Relaxed structures: Pmn21 Ag3PS4(100) on Fm-3m MgO(100)

1 cell of Ag3PS4(100) on 5 of MgO(100), with [010] along [01-3]; the film is strained by +2.0% and −3.5% in the plane and +1.4% along its normal. The learned potential PET-MAD placed the film on the substrate, for up to three pairs of terminations. DFT then relaxed up to 6 Å on each side of the interface, with the rest of the substrate held and the rest of the film rigid, and the same atoms of each slab alone.

The interface (18 Ag, 45 Mg, 45 O, 6 P and 24 S atoms), relaxed in r2SCAN+rVV10:
138
Lattice="2.9591 5.9181 0 -5.9181 2.9591 0 0 0 56" pbc="T T F"
O -1.482 1.479 7.418
Mg -2.962 2.959 7.434
Mg -0.003 2.959 7.434
O -4.441 4.438 7.418
O -1.482 4.438 7.418
O 1.477 4.438 7.418
Mg -2.962 5.918 7.434
Mg -0.003 5.918 7.434
Mg 2.956 5.918 7.434
O -1.482 7.397 7.418
Mg -1.482 1.479 9.522
O -2.962 2.958 9.541
O -0.003 2.959 9.541
Mg -4.441 4.439 9.522
Mg -1.482 4.439 9.522
Mg 1.477 4.439 9.522
O -2.962 5.918 9.541
O -0.003 5.918 9.541
O 2.956 5.918 9.541
Mg -1.482 7.397 9.522
O -1.481 1.479 11.634
Mg -2.961 2.959 11.617
Mg -0.002 2.959 11.617
O -4.44 4.438 11.634
O -1.481 4.438 11.634
O 1.478 4.438 11.634
Mg -2.961 5.918 11.617
Mg -0.002 5.918 11.617
Mg 2.957 5.918 11.617
O -1.481 7.397 11.634
O 0 0 13.717
Mg -1.48 1.48 13.717
O -2.959 2.959 13.717
O 0 2.959 13.717
Mg -4.439 4.439 13.717
Mg -1.48 4.439 13.717
Mg 1.48 4.439 13.717
O -2.959 5.918 13.717
O 0 5.918 13.717
Mg -1.48 7.398 13.717
Mg 0 0 15.809
O -1.48 1.48 15.809
Mg -2.959 2.959 15.809
Mg 0 2.959 15.809
O -4.439 4.439 15.809
O -1.48 4.439 15.809
O 1.48 4.439 15.809
Mg -2.959 5.918 15.809
Mg 0 5.918 15.809
O -1.48 7.398 15.809
O 0 0 17.901
Mg -1.48 1.48 17.901
O -2.959 2.959 17.901
O 0 2.959 17.901
Mg -4.439 4.439 17.901
Mg -1.48 4.439 17.901
Mg 1.48 4.439 17.901
O -2.959 5.918 17.901
O 0 5.918 17.901
Mg -1.48 7.398 17.901
Mg 0.001 0.001 20
O -1.48 1.479 20.003
Mg -2.96 2.96 20
Mg 0 2.959 20.002
O -4.437 4.44 20.003
O -1.48 4.439 20.004
O 1.479 4.44 20.005
Mg -2.959 5.919 20.001
Mg 0.001 5.918 20.001
O -1.48 7.397 20
Mg -1.483 1.48 22.103
O -5.908 2.955 22.098
O -2.972 2.954 22.101
O 0 2.956 22.095
Mg -4.438 4.446 22.106
Mg -1.478 4.448 22.104
Mg 1.482 4.433 22.106
O -2.95 5.924 22.112
O -0.007 5.931 22.111
Mg -1.481 7.394 22.093
Mg -0.028 0.022 24.163
O -1.483 1.481 24.204
Mg -2.919 2.989 24.166
Mg -0.004 2.969 24.199
O -4.455 4.424 24.235
O -1.49 4.442 24.175
O 1.504 4.426 24.175
Mg 0.015 5.88 24.23
Mg -2.983 5.899 24.254
O -1.479 7.43 24.338
Ag -1.148 7.769 26.614
S 0.213 5.391 26.85
S -3.135 5.923 27.258
S -1.773 2.807 27.493
P -1.454 4.84 27.851
Ag 0.625 1.841 28.01
Ag -3.262 1.897 29.333
Ag 1.397 4.261 29.429
S -5.583 2.93 29.763
S -0.969 5.282 29.802
S -4.381 5.505 31.402
P 0.06 1.121 31.478
S -1.847 1.837 31.457
Ag -2.173 4.325 31.84
S -5.694 2.926 33.198
Ag 1.329 4.12 33.324
Ag -3.384 2.107 33.535
S -0.731 5.474 33.641
Ag 0.288 1.398 35.334
S -1.837 2.843 35.337
P -1.751 4.892 35.336
S -3.565 5.823 35.34
S -0.731 5.476 37.031
Ag -3.385 2.108 37.138
Ag 1.327 4.125 37.357
S -5.695 2.926 37.475
P 0.064 1.136 39.168
S -1.776 2.01 39.168
Ag -1.835 4.56 39.17
S -4.277 5.407 39.167
S -5.694 2.926 40.861
Ag 1.329 4.12 40.986
Ag -3.384 2.107 41.198
S -0.731 5.474 41.304
Ag 0.288 1.398 42.997
S -1.837 2.843 42.999
P -1.751 4.892 42.998
S -3.565 5.823 43.002
S -0.672 5.511 44.655
Ag 1.433 4.282 44.962
Ag -3.177 2.06 45.053
S -5.555 3 45.212
Ag -1.924 4.212 46.366
S -4.14 5.444 46.671
P 0.214 1.145 46.98
S -1.652 1.936 47.239
Ag -3.475 7.151 48.085
S -5.164 3.102 48.657

The strained slab of Pmn21 Ag3PS4(100) alone (18 Ag, 6 P and 24 S atoms), relaxed in r2SCAN+rVV10:
48
Lattice="2.9591 5.9181 0 -5.9181 2.9591 0 0 0 35.84" pbc="T T F"
S -0.54 4.954 6.544
Ag 0.113 7.146 7.045
S -3.44 5.828 7.91
P -1.688 4.799 8.2
S -1.845 2.737 8.5
Ag 0.478 1.748 8.805
Ag 1.474 4.085 10.02
S -0.732 5.346 9.981
Ag -3.427 1.926 10.268
S -5.672 2.905 10.52
S -4.286 5.493 12.1
P 0.093 1.166 12.192
S -1.743 2.053 12.2
Ag -1.884 4.611 12.178
S -5.66 2.947 13.875
Ag 1.362 4.142 14.001
Ag -3.35 2.129 14.212
S -0.698 5.496 14.319
Ag 0.321 1.42 16.012
S -1.804 2.864 16.014
P -1.718 4.914 16.013
S -3.532 5.845 16.017
S -0.698 5.497 17.708
Ag -3.352 2.13 17.816
Ag 1.36 4.146 18.034
S -5.662 2.948 18.152
P 0.098 1.157 19.845
S -1.743 2.032 19.845
Ag -1.802 4.582 19.847
S -4.243 5.429 19.844
S -5.66 2.947 21.538
Ag 1.362 4.142 21.663
Ag -3.35 2.129 21.875
S -0.698 5.496 21.981
Ag 0.321 1.42 23.674
S -1.804 2.864 23.677
P -1.718 4.914 23.676
S -3.532 5.845 23.679
S -0.639 5.533 25.332
Ag 1.467 4.303 25.639
Ag -3.144 2.081 25.73
S -5.522 3.022 25.89
Ag -1.891 4.234 27.043
S -4.107 5.466 27.348
P 0.247 1.167 27.657
S -1.619 1.957 27.916
Ag -3.442 7.172 28.762
S -5.131 3.123 29.334
